Relaxed structures: P-3m1 SrZn2P2(0001) on P63mc CdS(10-10)

2 cells of SrZn2P2(0001) on 1 of CdS(10-10), with [11-20] along [1-210]; the film is strained by +2.0% and −4.0% in the plane and +0.8% along its normal. The learned potential PET-MAD placed the film on the substrate, for up to three pairs of terminations. DFT then relaxed up to 6 Å on each side of the interface, with the rest of the substrate held and the rest of the film rigid, and the same atoms of each slab alone.

The interface (12 Cd, 16 P, 12 S, 8 Sr and 16 Zn atoms), relaxed in r2SCAN+rVV10:
64
Lattice="4.1492 0 0 0 6.7608 0 0 0 61.44" pbc="T T F"
S 2.075 4.019 6.78
Cd 2.078 6.305 7.532
Cd 0 3.365 8.02
S 0.002 0.775 8.168
S 0 4.176 10.485
Cd 0 6.713 10.588
S 2.075 0.842 11.712
Cd 2.075 3.383 11.712
Cd 2.075 0.003 14.107
S 2.075 4.223 14.107
S 0 0.842 15.305
Cd 0 3.383 15.305
Cd 0 0.003 17.701
S 0 4.223 17.701
S 2.075 0.842 18.898
Cd 2.075 3.383 18.898
Cd 2.075 0.003 21.294
S 2.075 4.223 21.294
S 0 0.858 22.444
Cd 0 3.393 22.496
Cd 4.148 0.041 24.84
S 4.147 4.251 24.898
S 2.073 0.908 25.954
Cd 2.073 3.472 26.147
Zn 2.074 0.17 28.172
Zn 4.149 3.355 28.473
P 2.074 4.541 28.612
P 4.149 1.134 29.017
Sr 0 5.628 30.843
Sr 2.074 2.227 30.903
P 0 3.339 32.839
P 2.075 6.7 32.822
Zn 0 1.037 33.51
Zn 2.074 4.418 33.51
Zn 0.004 3.358 35.346
Zn 2.079 6.739 35.346
P 0.002 1.076 36.029
P 2.077 4.457 36.029
Sr 2.076 2.196 37.994
Sr 0.002 5.577 37.994
P 0.001 3.32 39.963
P 2.076 6.701 39.963
Zn 0 1.037 40.643
Zn 2.074 4.418 40.643
Zn 0.004 3.358 42.479
Zn 2.079 6.739 42.479
P 0.002 1.076 43.162
P 2.077 4.457 43.162
Sr 2.076 2.196 45.127
Sr 0.002 5.577 45.127
P 0.001 3.32 47.095
P 2.076 6.701 47.095
Zn 0 1.037 47.776
Zn 2.074 4.418 47.776
Zn 0.004 3.358 49.612
Zn 2.079 6.739 49.612
P 0.002 1.065 50.288
P 2.077 4.445 50.288
Sr 2.075 2.154 52.236
Sr 0.001 5.534 52.236
P 0.001 3.282 54.32
P 2.075 6.662 54.32
Zn 0 0.99 54.681
Zn 2.075 4.37 54.681

The strained slab of P-3m1 SrZn2P2(0001) alone (16 P, 8 Sr and 16 Zn atoms), relaxed in r2SCAN+rVV10:
40
Lattice="4.1492 0 0 0 6.7608 0 0 0 40.32" pbc="T T F"
Zn 2.075 0.024 7.034
Zn 0 3.404 7.034
P 0 1.115 7.389
P 2.075 4.496 7.389
Sr 2.075 2.241 9.468
Sr 0 5.621 9.468
P 0.001 3.333 11.432
P 2.075 6.713 11.432
Zn 0.001 1.04 12.11
Zn 2.076 4.42 12.11
Zn 0.005 3.361 13.946
Zn 2.08 6.741 13.946
P 0.003 1.079 14.628
P 2.078 4.459 14.628
Sr 2.078 2.199 16.594
Sr 0.003 5.579 16.594
P 0.002 3.323 18.562
P 2.077 6.703 18.562
Zn 0.001 1.04 19.242
Zn 2.076 4.42 19.242
Zn 0.005 3.361 21.079
Zn 2.08 6.741 21.079
P 0.003 1.079 21.761
P 2.078 4.459 21.761
Sr 2.078 2.199 23.727
Sr 0.003 5.579 23.727
P 0.002 3.323 25.695
P 2.077 6.703 25.695
Zn 0.001 1.04 26.375
Zn 2.076 4.42 26.375
Zn 0.005 3.361 28.212
Zn 2.08 6.741 28.212
P 0.003 1.067 28.888
P 2.078 4.447 28.888
Sr 2.076 2.156 30.836
Sr 0.002 5.537 30.836
P 0.002 3.284 32.92
P 2.076 6.664 32.92
Zn 0.001 0.992 33.281
Zn 2.076 4.372 33.281
